Relaxed structures from a DFT study of these cases:
- an N vacancy with added 2 F near the interface of Al2O3 on GaN(0001)
- an N vacancy near the interface of Al2O3 on GaN(0001)

They can include metastable forms and reference structures, such as a clean host or a free molecule. Learned potentials proposed many of the starting structures, and made any amorphous part.

A periodic cell (Al52F2Ga75H4N74O79, charge +1), relaxed in r2SCAN:
286
Lattice="11.4785 0 0 -0.4415 11.47 0 -0.3313 -0.3754 23.6772" pbc="T T T"
N 7.853 5.494 0.041
N 0.79 10.085 0.042
N 8.732 2.457 0.113
N 2.521 4.003 0.067
N 10.947 4.781 0.126
N 6.531 0.17 0.232
N 0.329 1.687 0.185
N 4.744 6.263 0.18
N 6.956 8.553 0.156
N 3.901 9.359 0.194
N 1.677 7.059 0.256
N 10.036 7.834 0.299
N 9.149 10.895 0.282
Ga 5.151 1.482 0.666
Ga 2.151 2.193 0.687
Ga 7.345 3.736 0.672
Ga 4.305 4.462 0.742
Ga 2.54 10.625 0.737
Ga 8.29 0.731 0.847
Ga 10.466 3.004 0.764
Ga 1.22 5.237 0.793
Ga 9.566 6.001 0.795
Ga 6.552 6.749 0.773
Ga 3.474 7.57 0.818
Ga 0.335 8.355 0.831
Ga 5.663 9.827 0.826
Ga 10.959 11.337 0.79
Ga 8.675 9.09 0.879
N 5.171 1.439 2.663
N 2.097 2.196 2.664
N 10.485 2.966 2.718
N 7.381 3.726 2.676
N 4.295 4.484 2.709
N 1.214 5.258 2.743
N 9.593 6.01 2.747
N 6.518 6.785 2.735
N 2.529 10.62 2.704
N 10.936 11.375 2.734
N 8.271 0.69 2.777
N 3.422 7.558 2.762
N 0.338 8.327 2.772
N 8.702 9.094 2.804
N 5.634 9.853 2.764
Ga 3.418 0.933 3.332
Ga 0.338 1.696 3.348
Ga 5.626 3.21 3.326
Ga 2.539 3.966 3.341
Ga 4.752 6.265 3.345
Ga 6.492 0.183 3.363
Ga 8.708 2.481 3.365
Ga 10.92 4.744 3.365
Ga 7.823 5.494 3.357
Ga 1.657 7.039 3.383
Ga 10.031 7.799 3.367
Ga 6.938 8.567 3.402
Ga 3.855 9.357 3.359
Ga 0.781 10.118 3.379
Ga 9.162 10.884 3.389
N 6.494 0.175 5.319
N 3.404 0.925 5.3
N 0.323 1.69 5.314
N 8.713 2.463 5.327
N 5.622 3.218 5.294
N 2.528 3.964 5.307
N 10.908 4.738 5.324
N 7.824 5.508 5.316
N 4.744 6.278 5.308
N 10.016 7.801 5.319
N 3.845 9.352 5.318
N 0.76 10.116 5.325
N 9.158 10.876 5.342
N 1.637 7.035 5.353
N 6.936 8.583 5.351
Ga 5.164 1.442 5.939
Ga 4.298 4.49 5.919
Ga 1.194 5.218 5.925
Ga 6.512 6.789 5.949
Ga 3.43 7.562 5.91
Ga 0.287 8.341 5.914
Ga 11.361 -0.086 5.978
Ga 8.263 0.675 5.957
Ga 2.083 2.185 5.961
Ga 10.479 2.954 5.966
Ga 7.382 3.73 5.951
Ga 9.585 6.017 5.954
Ga 8.711 9.091 5.967
Ga 5.609 9.867 5.958
Ga 2.52 10.62 5.959
N -0.11 -0.106 7.941
N 8.259 0.66 7.916
N 5.145 1.447 7.891
N 2.071 2.182 7.931
N 10.487 2.947 7.934
N 7.383 3.733 7.909
N 4.29 4.508 7.874
N 1.184 5.218 7.915
N 9.583 6.015 7.913
N 6.514 6.809 7.902
N 3.401 7.558 7.894
N 0.275 8.332 7.871
N 8.721 9.089 7.923
N 5.589 9.875 7.916
N 2.5 10.605 7.918
Ga 1.605 7.042 8.233
Ga 8.706 2.442 8.535
Ga 5.605 3.224 8.511
Ga 2.553 3.961 8.518
Ga 4.749 6.289 8.495
Ga 6.939 8.615 8.52
Ga 3.826 9.347 8.539
Ga 6.477 0.203 8.553
Ga 3.401 0.908 8.563
Ga 0.312 1.659 8.604
Ga 10.873 4.739 8.568
Ga 7.819 5.52 8.557
Ga 10.015 7.787 8.571
Ga 0.752 10.074 8.586
Ga 9.158 10.874 8.579
F 1.215 7.057 10.16
N 5.594 3.247 10.447
N 4.796 6.31 10.425
N 6.443 0.269 10.505
N 3.384 0.874 10.521
N 8.708 2.444 10.473
N 2.596 3.94 10.486
N 7.81 5.517 10.528
N 9.978 7.759 10.529
N 6.93 8.675 10.459
N 3.803 9.345 10.492
N 9.179 10.885 10.535
N 0.306 1.622 10.601
N 10.856 4.737 10.55
N 0.765 9.994 10.562
Ga 7.365 3.706 11.048
Ga 2.101 2.143 11.141
Ga 4.359 4.556 11.105
Ga 1.183 5.011 11.105
Ga 6.55 6.862 11.106
Ga 8.695 9.125 11.12
Ga 5.607 9.96 11.086
Ga 8.241 0.674 11.192
Ga 5.095 1.525 11.189
Ga 10.428 2.902 11.155
Ga 3.731 7.629 11.246
Ga 2.498 10.58 11.228
Ga 9.521 6.01 11.301
Ga 0.11 8.37 11.341
Ga -0.552 11.278 11.306
F 2.396 6.371 11.954
H 8.258 0.597 12.724
O 7.295 3.34 12.864
O 0.91 4.749 12.89
O 4.81 4.834 12.928
O 6.667 7.409 12.861
O 9.112 8.954 12.93
O 5.372 10.106 12.899
O 4.653 2.024 12.972
O 1.848 2.234 12.98
O 4.098 7.679 13.004
O 10.362 2.85 13.094
O 0.248 7.736 13.083
O -0.23 10.637 13.075
O 2.559 10.755 13.09
O 9.09 6.118 13.156
Al 8.21 7.656 13.716
Al 0.538 3.259 13.772
Al 5.62 3.344 13.773
Al 8.689 2.895 13.929
Al 0.892 6.24 13.851
Al 4.111 6.16 13.919
Al 5.439 8.514 13.867
Al 4.141 10.944 14.006
Al 10.559 9.192 14.15
Al 1.142 11.064 14.318
Al 3.02 2.295 14.363
O 2.478 6.177 14.691
O 8.672 1.319 14.779
O -0.238 5.366 14.939
O 7.014 8.639 14.883
O 5.575 0.557 14.999
O 4.185 3.551 14.994
Al 9.431 5.744 14.95
O 4.383 9.496 15.032
O 9.64 7.669 15.114
O 3.144 0.641 15.152
O 0.459 0.746 15.168
O 6.733 3.001 15.21
O 9.017 4.041 15.178
O 5.112 6.84 15.165
O 0.684 9.523 15.215
O 9.45 10.282 15.245
O 1.49 3.039 15.274
Al 10.185 0.536 15.391
Al 7.063 1.192 15.621
O 7.591 5.98 15.686
Al 7.981 9.668 15.982
Al 6.529 7.329 16.182
Al 7.492 4.257 16.29
Al 2.531 6.549 16.431
Al 4.549 0.867 16.52
Al 0.722 2.041 16.628
O 7.246 11.103 16.59
Al 4.334 3.968 16.714
Al -0.051 5.241 16.702
Al 4.15 9.215 16.707
O 10.395 1.594 16.787
O 2.709 8.25 16.785
O 0.823 6.766 16.867
Al 0.965 8.857 16.865
O 9.787 5.871 17.005
Al 9.592 7.637 17.073
O 7.963 8.302 17.123
O 6.187 1.486 17.225
O 3.825 2.368 17.282
O 5.925 4.528 17.352
O 3.199 5.221 17.381
O 5.382 8.099 17.401
O 10.731 8.924 17.443
O 0.222 3.694 17.48
O 4.033 10.801 17.502
O 8.53 3.856 17.77
Al 9.534 2.466 18.019
Al 7.144 0.381 18.107
O 1.552 1.394 18.109
O 1.546 9.783 18.438
O 8.525 1.184 18.742
Al 9.073 5.381 18.722
Al 3.311 2.31 18.975
O 9.683 7.235 19.047
Al 5.081 7.685 19.094
Al 10.291 9.339 19.124
Al 1.565 -0.059 19.155
Al 5.895 4.635 19.183
O 5.932 10.813 19.294
O -0.609 11.051 19.283
O 10.589 2.239 19.446
Al 0.346 3.507 19.358
O 2.175 3.678 19.388
O 10.726 4.983 19.444
Al 2.929 5.335 19.375
O 4.648 6.009 19.397
O 3.757 8.824 19.446
O 8.703 10.144 19.387
Al 4.121 10.661 19.401
O 1.662 6.644 19.46
O 3.402 0.589 19.608
Al 9.898 0.531 19.685
O 4.83 3.259 19.665
O 7.533 5.209 19.706
Al 1.947 8.449 19.661
Al -0.202 6.686 19.855
Al 7.136 9.688 19.881
O 6.512 8.098 19.961
O 0.112 8.516 20.1
O 1.589 -0.304 21.124
O 6.736 2.079 21.341
O 0.535 3.631 21.302
O 3.046 5.153 21.307
O 3.987 10.623 21.347
O 9.349 0.653 21.412
O 3.41 2.283 21.548
Al 5.243 2.936 21.546
O 5.801 4.771 21.537
O 2.042 8.634 21.484
O 8.962 3.859 21.578
O 10.78 6.319 21.58
Al 3.158 0.453 21.672
Al 7.596 5.132 21.651
O 8.018 6.918 21.738
O 4.831 7.637 21.745
O 7.248 9.764 21.651
Al 2.238 3.645 21.843
O 10.028 9.268 21.756
Al 0.479 9.585 21.77
Al 8.347 2.139 21.904
Al 10.608 4.515 21.921
Al 6.633 8.072 21.896
Al 4.478 5.894 21.998
Al 3.666 8.998 22.016
Al 9.622 7.532 22.149
Al 8.771 10.492 22.138
H -0.027 1.292 22.84
H 6.235 -0.237 22.888
H 1.346 6.713 22.913
N 3.084 0.509 23.648
N 5.256 2.861 23.648

A periodic cell (Al52F2Ga75H4N74O79, charge +1), relaxed in r2SCAN:
286
Lattice="11.4785 0 0 -0.4415 11.47 0 -0.3313 -0.3754 23.6772" pbc="T T T"
N 7.859 5.502 0.048
N 0.793 10.091 0.049
N 8.739 2.467 0.118
N 2.523 4.007 0.069
N 10.949 4.794 0.145
N 6.539 0.178 0.235
N 0.333 1.697 0.191
N 4.75 6.268 0.192
N 6.962 8.559 0.157
N 3.906 9.364 0.205
N 1.682 7.065 0.262
N 10.036 7.844 0.304
N 9.153 10.909 0.269
Ga 5.158 1.486 0.673
Ga 2.156 2.199 0.696
Ga 7.351 3.746 0.683
Ga 4.307 4.466 0.749
Ga 2.545 10.63 0.745
Ga 10.472 3.015 0.779
Ga 1.227 5.245 0.804
Ga 9.569 6.015 0.812
Ga 6.558 6.758 0.782
Ga 3.478 7.574 0.828
Ga 0.337 8.36 0.838
Ga 5.671 9.834 0.828
Ga 10.962 11.345 0.793
Ga 8.298 0.74 0.85
Ga 8.68 9.104 0.881
N 5.182 1.45 2.664
N 2.105 2.209 2.671
N 10.495 2.981 2.729
N 7.391 3.739 2.683
N 4.302 4.492 2.712
N 6.531 6.794 2.741
N 2.537 10.631 2.708
N 10.945 11.386 2.737
N 8.285 0.703 2.779
N 1.223 5.268 2.75
N 9.605 6.023 2.76
N 3.434 7.566 2.767
N 0.347 8.335 2.776
N 8.716 9.105 2.806
N 5.65 9.863 2.763
Ga 3.428 0.946 3.334
Ga 5.636 3.222 3.332
Ga 4.765 6.272 3.349
Ga 6.505 0.194 3.361
Ga 0.347 1.707 3.357
Ga 8.72 2.494 3.374
Ga 2.545 3.979 3.354
Ga 10.933 4.759 3.385
Ga 7.837 5.506 3.372
Ga 1.667 7.048 3.39
Ga 10.044 7.812 3.381
Ga 6.954 8.576 3.408
Ga 3.87 9.368 3.355
Ga 0.789 10.125 3.386
Ga 9.172 10.894 3.397
N 6.512 0.19 5.311
N 3.418 0.945 5.298
N 0.334 1.705 5.321
N 8.729 2.48 5.335
N 5.636 3.235 5.296
N 2.534 3.984 5.319
N 10.928 4.759 5.346
N 7.847 5.525 5.33
N 4.763 6.284 5.306
N 10.04 7.812 5.333
N 3.869 9.368 5.305
N 0.773 10.122 5.331
N 9.172 10.885 5.348
N 1.657 7.047 5.352
N 6.959 8.591 5.354
Ga 5.184 1.457 5.934
Ga 4.306 4.502 5.927
Ga 3.453 7.577 5.899
Ga 0.314 8.341 5.936
Ga 2.541 10.632 5.943
Ga 11.375 -0.074 5.981
Ga 8.278 0.688 5.956
Ga 2.095 2.203 5.967
Ga 10.494 2.976 5.982
Ga 7.395 3.748 5.958
Ga 1.212 5.248 5.96
Ga 9.605 6.037 5.985
Ga 6.526 6.8 5.957
Ga 8.734 9.097 5.981
Ga 5.633 9.881 5.95
N -0.097 -0.092 7.942
N 8.278 0.677 7.91
N 5.173 1.463 7.88
N 2.083 2.201 7.936
N 7.394 3.757 7.912
N 4.291 4.515 7.882
N 6.526 6.819 7.911
N 3.448 7.581 7.855
N 0.317 8.327 7.894
N 8.753 9.09 7.939
N 5.628 9.893 7.901
N 2.531 10.62 7.889
N 10.501 2.978 7.952
N 1.206 5.26 7.962
N 9.608 6.043 7.95
Ga 1.674 7.076 8.307
Ga 3.429 0.921 8.531
Ga 8.712 2.46 8.531
Ga 5.616 3.24 8.511
Ga 2.552 3.981 8.548
Ga 4.756 6.298 8.488
Ga 6.962 8.625 8.523
Ga 3.866 9.366 8.511
Ga 6.498 0.214 8.553
Ga 0.321 1.678 8.599
Ga 10.899 4.769 8.612
Ga 7.838 5.542 8.57
Ga 10.067 7.812 8.628
Ga 0.786 10.082 8.561
Ga 9.165 10.883 8.571
F 1.801 7.332 10.229
N 5.594 3.263 10.445
N 4.735 6.31 10.425
N 6.46 0.268 10.505
N 3.435 0.873 10.476
N 8.678 2.451 10.461
N 2.586 3.912 10.517
N 7.812 5.553 10.538
N 6.94 8.672 10.46
N 3.858 9.368 10.452
N 0.805 10.04 10.499
N 9.166 10.889 10.529
N 0.302 1.648 10.608
N 10.845 4.752 10.6
N 10.071 7.805 10.593
Ga 7.36 3.737 11.046
Ga 2.14 2.093 11.108
Ga 4.341 4.55 11.107
Ga 6.497 6.868 11.083
Ga 8.696 9.121 11.133
Ga 5.613 9.958 11.091
Ga 2.539 10.586 11.149
Ga 8.238 0.683 11.198
Ga 5.123 1.528 11.182
Ga 10.375 2.903 11.169
Ga 3.603 7.639 11.154
Ga -0.546 11.278 11.195
Ga 1.122 4.767 11.31
Ga 9.53 6.066 11.335
Ga 0.084 8.579 11.596
F 2.06 6.186 12.213
H 8.23 0.59 12.732
O 6.535 7.377 12.847
O 1.964 2.058 12.937
O 7.246 3.364 12.858
O 4.734 4.808 12.94
O 3.92 7.634 12.941
O 5.305 10.073 12.899
O -0.214 10.215 12.857
O 4.677 1.99 12.973
O 8.994 8.911 12.955
O 2.523 10.714 13.023
O 10.216 2.728 13.053
O 0.781 4.362 13.065
O 8.998 6.119 13.17
O 0.153 7.608 13.2
Al 8.071 7.623 13.706
Al 0.465 2.666 13.78
Al 5.588 3.344 13.77
Al 0.879 6.026 13.809
Al 5.312 8.463 13.842
Al 8.615 2.901 13.934
Al 4.007 6.137 13.903
Al 4.072 10.923 14.008
Al 1.066 10.99 14.135
Al 10.48 9.051 14.191
O 0.184 0.822 14.332
Al 3.056 2.209 14.349
O 8.614 1.344 14.843
O 2.424 6.069 14.754
Al 9.39 5.764 14.941
O 6.936 8.616 14.868
O 5.496 0.55 15.009
O 4.165 3.49 15.013
O -0.303 5.478 15.009
O 4.302 9.471 15.017
O 3.076 0.548 15.138
O 5.043 6.864 15.104
Al 10.168 0.554 15.233
O 6.708 2.994 15.2
O 8.988 4.054 15.172
O 9.547 7.68 15.16
O 0.597 9.617 15.24
O 9.42 10.296 15.21
O 1.497 2.804 15.297
Al 6.992 1.178 15.617
O 7.525 5.972 15.686
Al 7.943 9.651 15.933
Al 6.463 7.326 16.159
Al 7.47 4.244 16.288
Al 4.501 0.839 16.543
Al 2.468 6.538 16.461
O 7.142 11.053 16.53
O 10.623 1.572 16.648
Al 4.302 3.944 16.725
Al -0.118 5.328 16.732
Al 4.102 9.201 16.698
Al 0.836 2.243 16.831
O 2.654 8.254 16.76
Al 0.919 8.884 16.874
O 0.781 6.807 16.973
O 9.707 5.886 17.064
Al 9.519 7.658 17.128
O 7.894 8.325 17.13
O 6.147 1.47 17.234
O 3.776 2.349 17.314
O 5.902 4.499 17.358
O 3.172 5.209 17.403
O 5.318 8.062 17.387
O 10.681 8.948 17.45
O 0.249 3.797 17.526
O 4.014 10.777 17.516
O 8.551 3.793 17.742
Al 9.601 2.408 17.875
Al 7.134 0.343 18.06
O 1.566 1.434 18.229
O 1.532 9.789 18.45
O 8.601 1.107 18.557
Al 9.05 5.329 18.733
Al 3.314 2.306 19.039
O 9.67 7.274 19.083
Al 5.067 7.675 19.092
Al 10.282 9.334 19.148
Al 1.568 -0.07 19.21
Al 5.879 4.625 19.184
O 5.941 10.814 19.291
O -0.608 11.053 19.3
O 10.583 2.242 19.366
Al 0.317 3.538 19.431
O 2.159 3.684 19.438
Al 2.918 5.338 19.395
O 4.64 6 19.406
O 8.702 10.149 19.412
Al 4.131 10.648 19.412
O 10.692 4.995 19.483
O 1.655 6.64 19.498
O 3.748 8.816 19.452
O 3.421 0.57 19.633
Al 9.888 0.53 19.654
O 4.825 3.255 19.683
O 7.52 5.183 19.699
Al 1.942 8.447 19.672
Al -0.218 6.703 19.869
Al 7.133 9.677 19.877
O 6.5 8.093 19.954
O 0.118 8.525 20.116
O 1.595 -0.305 21.142
O 6.743 2.091 21.335
O 0.509 3.626 21.328
O 3.045 5.155 21.327
O 9.331 0.673 21.378
O 4.004 10.612 21.362
O 3.404 2.28 21.543
O 5.8 4.775 21.547
O 2.045 8.638 21.496
Al 5.248 2.941 21.564
O 8.962 3.871 21.587
O 10.783 6.334 21.599
O 7.244 9.762 21.648
Al 3.173 0.445 21.686
Al 7.591 5.135 21.664
O 8.015 6.918 21.734
Al 2.233 3.647 21.846
O 4.832 7.635 21.753
O 10.026 9.277 21.758
Al 0.481 9.583 21.785
Al 8.348 2.152 21.913
Al 6.63 8.074 21.9
Al 10.597 4.538 21.95
Al 4.478 5.895 22.013
Al 3.668 8.993 22.03
Al 8.767 10.505 22.121
Al 9.615 7.543 22.155
H -0.023 1.306 22.847
H 6.241 -0.231 22.891
H 1.353 6.719 22.919
N 5.261 2.866 23.649
N 3.091 0.514 23.655

A periodic cell (Al52F2Ga75H4N74O79, charge +1), relaxed in r2SCAN:
286
Lattice="11.4785 0 0 -0.4415 11.47 0 -0.3313 -0.3754 23.6772" pbc="T T T"
N 7.861 5.505 0.048
N 0.796 10.094 0.05
N 8.742 2.47 0.118
N 2.526 4.01 0.07
N 10.952 4.797 0.145
N 6.542 0.181 0.235
N 0.336 1.7 0.192
N 4.753 6.271 0.192
N 6.965 8.562 0.158
N 3.909 9.367 0.205
N 1.685 7.068 0.262
N 10.039 7.847 0.304
N 9.156 10.912 0.27
Ga 5.161 1.49 0.674
Ga 2.159 2.202 0.696
Ga 7.354 3.749 0.683
Ga 4.31 4.47 0.749
Ga 2.548 10.633 0.745
Ga 10.475 3.018 0.779
Ga 1.23 5.248 0.804
Ga 9.572 6.018 0.812
Ga 6.561 6.76 0.782
Ga 3.481 7.577 0.828
Ga 0.34 8.363 0.838
Ga 5.674 9.837 0.828
Ga 10.965 11.348 0.793
Ga 8.301 0.743 0.851
Ga 8.683 9.107 0.881
N 5.185 1.454 2.665
N 2.108 2.212 2.671
N 10.498 2.984 2.73
N 7.394 3.742 2.684
N 4.305 4.495 2.713
N 6.535 6.797 2.741
N 2.54 10.634 2.708
N 10.948 11.389 2.738
N 8.288 0.706 2.779
N 1.226 5.271 2.751
N 9.608 6.026 2.761
N 3.436 7.569 2.767
N 0.35 8.339 2.776
N 8.719 9.108 2.806
N 5.653 9.866 2.764
Ga 3.431 0.949 3.334
Ga 5.639 3.225 3.332
Ga 4.768 6.275 3.349
Ga 6.508 0.197 3.361
Ga 0.35 1.71 3.357
Ga 8.723 2.497 3.374
Ga 2.548 3.982 3.355
Ga 10.936 4.762 3.386
Ga 7.84 5.51 3.372
Ga 1.67 7.052 3.39
Ga 10.047 7.815 3.382
Ga 6.957 8.579 3.408
Ga 3.873 9.371 3.355
Ga 0.792 10.128 3.386
Ga 9.175 10.896 3.397
N 6.515 0.193 5.311
N 3.421 0.948 5.298
N 0.337 1.708 5.322
N 8.732 2.483 5.335
N 5.639 3.238 5.296
N 2.537 3.987 5.32
N 10.931 4.762 5.346
N 7.85 5.528 5.33
N 4.766 6.287 5.306
N 10.043 7.816 5.333
N 3.872 9.371 5.306
N 0.776 10.125 5.331
N 9.175 10.888 5.348
N 1.661 7.05 5.352
N 6.962 8.595 5.355
Ga 5.187 1.46 5.934
Ga 4.309 4.505 5.928
Ga 3.456 7.58 5.9
Ga 0.317 8.344 5.937
Ga 2.544 10.635 5.943
Ga 11.378 -0.071 5.981
Ga 8.281 0.692 5.957
Ga 2.098 2.206 5.967
Ga 10.497 2.979 5.982
Ga 7.398 3.751 5.958
Ga 1.215 5.251 5.961
Ga 9.608 6.04 5.985
Ga 6.529 6.803 5.958
Ga 8.737 9.1 5.981
Ga 5.636 9.884 5.95
N -0.094 -0.089 7.942
N 8.281 0.68 7.911
N 5.176 1.466 7.88
N 2.086 2.204 7.937
N 7.397 3.76 7.913
N 4.293 4.518 7.882
N 6.529 6.822 7.912
N 3.451 7.584 7.855
N 0.32 8.33 7.895
N 8.756 9.093 7.939
N 5.631 9.896 7.901
N 2.534 10.623 7.89
N 10.504 2.981 7.952
N 1.208 5.263 7.963
N 9.611 6.046 7.95
Ga 1.677 7.079 8.307
Ga 3.432 0.924 8.531
Ga 8.715 2.463 8.531
Ga 5.619 3.243 8.511
Ga 2.555 3.984 8.549
Ga 4.758 6.301 8.488
Ga 6.965 8.628 8.523
Ga 3.868 9.369 8.511
Ga 6.501 0.217 8.554
Ga 0.324 1.681 8.6
Ga 10.901 4.772 8.613
Ga 7.841 5.545 8.571
Ga 10.07 7.815 8.628
Ga 0.789 10.085 8.562
Ga 9.168 10.886 8.571
F 1.805 7.335 10.229
N 5.596 3.266 10.445
N 4.738 6.313 10.425
N 6.463 0.271 10.505
N 3.437 0.876 10.477
N 8.68 2.454 10.462
N 2.589 3.915 10.518
N 7.815 5.556 10.539
N 6.943 8.675 10.46
N 3.861 9.371 10.453
N 0.808 10.043 10.5
N 9.169 10.892 10.529
N 0.305 1.651 10.609
N 10.848 4.755 10.601
N 10.074 7.808 10.593
Ga 7.363 3.74 11.047
Ga 2.143 2.096 11.109
Ga 4.344 4.553 11.108
Ga 6.499 6.871 11.084
Ga 8.699 9.124 11.134
Ga 5.616 9.961 11.092
Ga 2.542 10.589 11.15
Ga 8.241 0.686 11.199
Ga 5.125 1.532 11.182
Ga 10.378 2.906 11.17
Ga 3.607 7.642 11.154
Ga -0.544 11.281 11.195
Ga 1.125 4.77 11.311
Ga 9.532 6.069 11.335
Ga 0.087 8.582 11.597
F 2.06 6.19 12.213
H 8.234 0.587 12.732
O 6.537 7.38 12.848
O 1.966 2.061 12.938
O 7.249 3.367 12.858
O 4.736 4.812 12.941
O 3.922 7.636 12.942
O 5.307 10.076 12.899
O -0.212 10.218 12.857
O 4.679 1.994 12.973
O 8.996 8.914 12.955
O 2.525 10.717 13.024
O 10.219 2.73 13.054
O 0.783 4.365 13.066
O 9 6.122 13.171
O 0.154 7.611 13.201
Al 8.073 7.626 13.707
Al 0.467 2.668 13.781
Al 5.591 3.347 13.77
Al 0.88 6.029 13.81
Al 5.314 8.466 13.843
Al 8.618 2.904 13.935
Al 4.009 6.139 13.904
Al 4.074 10.926 14.008
Al 1.068 10.993 14.136
Al 10.482 9.054 14.192
O 0.186 0.825 14.333
Al 3.058 2.212 14.35
O 8.617 1.347 14.843
O 2.425 6.072 14.755
Al 9.392 5.767 14.942
O 6.938 8.619 14.869
O 5.498 0.553 15.009
O 4.167 3.494 15.013
O -0.301 5.481 15.011
O 4.304 9.474 15.017
O 3.079 0.551 15.139
O 5.045 6.867 15.104
Al 10.17 0.556 15.234
O 6.71 2.997 15.201
O 8.99 4.057 15.172
O 9.548 7.683 15.161
O 0.599 9.62 15.241
O 9.422 10.298 15.21
O 1.499 2.806 15.298
Al 6.995 1.181 15.617
O 7.527 5.975 15.686
Al 7.946 9.654 15.934
Al 6.465 7.329 16.16
Al 7.473 4.247 16.288
Al 4.504 0.842 16.544
Al 2.469 6.541 16.462
O 7.145 11.056 16.531
O 10.625 1.574 16.648
Al 4.305 3.947 16.725
Al -0.117 5.33 16.734
Al 4.104 9.203 16.698
Al 0.838 2.246 16.831
O 2.656 8.256 16.761
Al 0.922 8.887 16.875
O 0.782 6.81 16.974
O 9.709 5.89 17.065
Al 9.521 7.661 17.129
O 7.896 8.328 17.131
O 6.15 1.473 17.234
O 3.778 2.352 17.314
O 5.905 4.503 17.358
O 3.174 5.212 17.403
O 5.32 8.064 17.387
O 0.251 3.799 17.527
O 10.684 8.952 17.45
O 4.016 10.779 17.516
O 8.553 3.795 17.743
Al 9.604 2.411 17.876
Al 7.136 0.347 18.061
O 1.569 1.437 18.229
O 1.535 9.792 18.45
O 8.603 1.11 18.558
Al 9.052 5.332 18.734
Al 3.316 2.309 19.039
O 9.673 7.279 19.084
Al 5.07 7.678 19.092
Al 10.284 9.336 19.149
Al 1.57 -0.067 19.21
Al 5.882 4.628 19.184
O 5.943 10.817 19.291
O -0.605 11.056 19.301
O 10.586 2.245 19.367
Al 0.32 3.541 19.431
O 2.162 3.687 19.438
Al 2.921 5.341 19.396
O 4.643 6.003 19.407
O 8.705 10.152 19.413
Al 4.134 10.651 19.412
O 10.695 4.998 19.483
O 1.658 6.643 19.499
O 3.751 8.819 19.453
O 3.424 0.573 19.634
Al 9.891 0.533 19.655
O 4.828 3.258 19.684
O 7.523 5.186 19.7
Al 1.945 8.45 19.672
Al -0.215 6.706 19.869
Al 7.136 9.68 19.877
O 6.503 8.095 19.954
O 0.121 8.528 20.116
O 1.598 -0.301 21.142
O 6.746 2.094 21.336
O 0.512 3.629 21.328
O 3.048 5.158 21.328
O 9.333 0.676 21.379
O 4.007 10.615 21.363
O 3.406 2.283 21.543
O 5.803 4.777 21.548
O 2.048 8.641 21.497
Al 5.25 2.944 21.564
O 8.964 3.874 21.587
O 10.786 6.337 21.6
O 7.246 9.765 21.648
Al 3.176 0.448 21.686
Al 7.594 5.138 21.664
O 8.018 6.92 21.734
Al 2.236 3.65 21.847
O 4.835 7.638 21.753
O 10.029 9.28 21.759
Al 0.484 9.586 21.785
Al 8.351 2.155 21.914
Al 6.633 8.077 21.9
Al 10.6 4.542 21.951
Al 4.481 5.898 22.013
Al 3.671 8.996 22.03
Al 8.769 10.508 22.121
Al 9.617 7.546 22.155
H -0.019 1.309 22.847
H 6.245 -0.228 22.891
H 1.355 6.721 22.919
N 3.094 0.517 23.656
N 5.264 2.869 23.65
